Relaxed crystal structures

Mg2CoH7 (Fm-3m), relaxed in r2SCAN:
{"group": "Fm-3m", "cell": {"a": 6.399}, "sites": [["Mg", "8c", 0.25, 0.25, 0.25], ["Co", "4a", 0, 0, 0], ["H", "24e", 0.2409, 0, 0], ["H", "4b", 0.5, 0.5, 0.5]]}

Mg3Co2H12 (P-4m2), relaxed in r2SCAN:
{"group": "P-4m2", "cell": {"a": 4.468, "c": 6.346}, "sites": [["Mg", "1a", 0, 0, 0], ["Mg", "1b", 0.5, 0.5, 0], ["Mg", "1c", 0.5, 0.5, 0.5], ["Co", "2g", 0, 0.5, 0.2343], ["H", "2g", 0, 0.5, -0.0032], ["H", "2g", 0, 0.5, 0.4704], ["H", "8l", 0.2342, 0.2586, 0.2469]]}

Mg3Fe2H14 (P-4), relaxed in r2SCAN:
{"group": "P-4", "cell": {"a": 4.558, "c": 6.398}, "sites": [["Mg", "1a", 0, 0, 0], ["Mg", "1c", 0.5, 0.5, 0], ["Mg", "1d", 0.5, 0.5, 0.5], ["Fe", "2g", 0, 0.5, 0.2448], ["H", "2g", 0, 0.5, 0.005], ["H", "4h", 0.0492, 0.6536, 0.4457], ["H", "4h", 0.216, 0.7525, 0.2194], ["H", "4h", 0.7386, 0.7163, 0.244]]}

Mg5Fe3H20 (I-4), relaxed in r2SCAN:
{"group": "I-4", "cell": {"a": 4.534, "c": 19.136}, "sites": [["Mg", "2b", 0, 0, 0.5], ["Mg", "4e", 0, 0, 0.1654], ["Mg", "4e", 0, 0, 0.332], ["Fe", "4f", 0, 0.5, 0.9146], ["Fe", "2c", 0, 0.5, 0.25], ["H", "4f", 0, 0.5, 0.8343], ["H", "4f", 0, 0.5, 0.1694], ["H", "8g", 0.0462, 0.6548, 0.9818], ["H", "8g", 0.223, 0.7486, 0.9067], ["H", "8g", 0.7415, 0.7213, 0.9142], ["H", "8g", 0.2362, 0.7469, 0.25]]}

Mg5Fe3H20 (I-4), relaxed in PBEsol:
{"group": "I-4", "cell": {"a": 4.51, "c": 19.024}, "sites": [["Mg", "2b", 0, 0, 0.5], ["Mg", "4e", 0, 0, 0.1648], ["Mg", "4e", 0, 0, 0.3321], ["Fe", "4f", 0, 0.5, 0.9152], ["Fe", "2c", 0, 0.5, 0.25], ["H", "4f", 0, 0.5, 0.8338], ["H", "4f", 0, 0.5, 0.1687], ["H", "8g", 0.0174, 0.6625, 0.9831], ["H", "8g", 0.2383, 0.7423, 0.9106], ["H", "8g", 0.7537, 0.7368, 0.9132], ["H", "8g", 0.2433, 0.7435, 0.25]]}

Mg2CrH8 (I-42m), relaxed in r2SCAN:
{"group": "I-42m", "cell": {"a": 4.863, "c": 6.977}, "sites": [["Mg", "4d", 0, 0.5, 0.25], ["Cr", "2a", 0, 0, 0], ["H", "8i", 0.1289, 0.1289, 0.189], ["H", "8i", 0.2299, 0.2299, 0.9428]]}

MgOsH8 (I-4), relaxed in r2SCAN:
{"group": "I-4", "cell": {"a": 4.66, "c": 7.219}, "sites": [["Mg", "2b", 0, 0, 0.5], ["Os", "2a", 0, 0, 0], ["H", "8g", 0.1817, 0.0891, 0.1854], ["H", "8g", 0.3154, 0.132, 0.9388]]}

Mg3Mn2H16 (P-4), relaxed in r2SCAN:
{"group": "P-4", "cell": {"a": 4.773, "c": 6.762}, "sites": [["Mg", "1a", 0, 0, 0], ["Mg", "1c", 0.5, 0.5, 0], ["Mg", "1d", 0.5, 0.5, 0.5], ["Mn", "2g", 0, 0.5, 0.2434], ["H", "4h", 0.092, 0.6544, 0.4279], ["H", "4h", 0.2258, 0.7344, 0.2092], ["H", "4h", 0.7811, 0.7202, 0.3139], ["H", "4h", 0.8689, 0.6276, 0.057]]}

Mg5Fe3H20 (Cm), relaxed in r2SCAN:
{"group": "Im", "cell": {"a": 13.592, "b": 4.49, "c": 6.502, "beta": 90.62}, "sites": [["Mg", "2a", 0.1667, 0, 0.25], ["Mg", "2a", 0.1811, 0, 0.7788], ["Mg", "2a", 0.4994, 0, 0.2698], ["Mg", "2a", 0.8579, 0, 0.2879], ["Mg", "2a", 0.8353, 0, 0.7666], ["Fe", "2a", 0.0055, 0, 0.0119], ["Fe", "2a", 0.332, 0, 0.0324], ["Fe", "2a", 0.6706, 0, 0.025], ["H", "4b", 0.0052, 0.1823, 0.2015], ["H", "2a", 0.0107, 0, 0.7755], ["H", "4b", 0.0853, 0.2374, 0.9997], ["H", "4b", 0.9242, 0.2337, 0.9898], ["H", "2a", 0.6578, 0, 0.2591], ["H", "2a", 0.6835, 0, 0.7898], ["H", "4b", 0.7563, 0.2203, 0.0478], ["H", "4b", 0.6121, 0.2839, 0.019], ["H", "2a", 0.5679, 0, 0.9513], ["H", "2a", 0.3433, 0, 0.7943], ["H", "4b", 0.415, 0.2398, 0.0407], ["H", "2a", 0.3246, 0, 0.2706], ["H", "4b", 0.2538, 0.2487, 0.0156]]}

Mg5Fe3H20 (I-4m2), relaxed in r2SCAN:
{"group": "I-4m2", "cell": {"a": 4.553, "c": 18.828}, "sites": [["Mg", "2a", 0, 0, 0], ["Mg", "4e", 0, 0, 0.1684], ["Mg", "4e", 0, 0, 0.3377], ["Fe", "2c", 0, 0.5, 0.25], ["Fe", "4f", 0, 0.5, 0.584], ["H", "4f", 0, 0.5, 0.1681], ["H", "4f", 0, 0.5, 0.6655], ["H", "8h", 0.2407, 0.7407, 0.25], ["H", "8i", 0.3772, 0, 0.4898], ["H", "16j", 0.2363, 0.2591, 0.913]]}
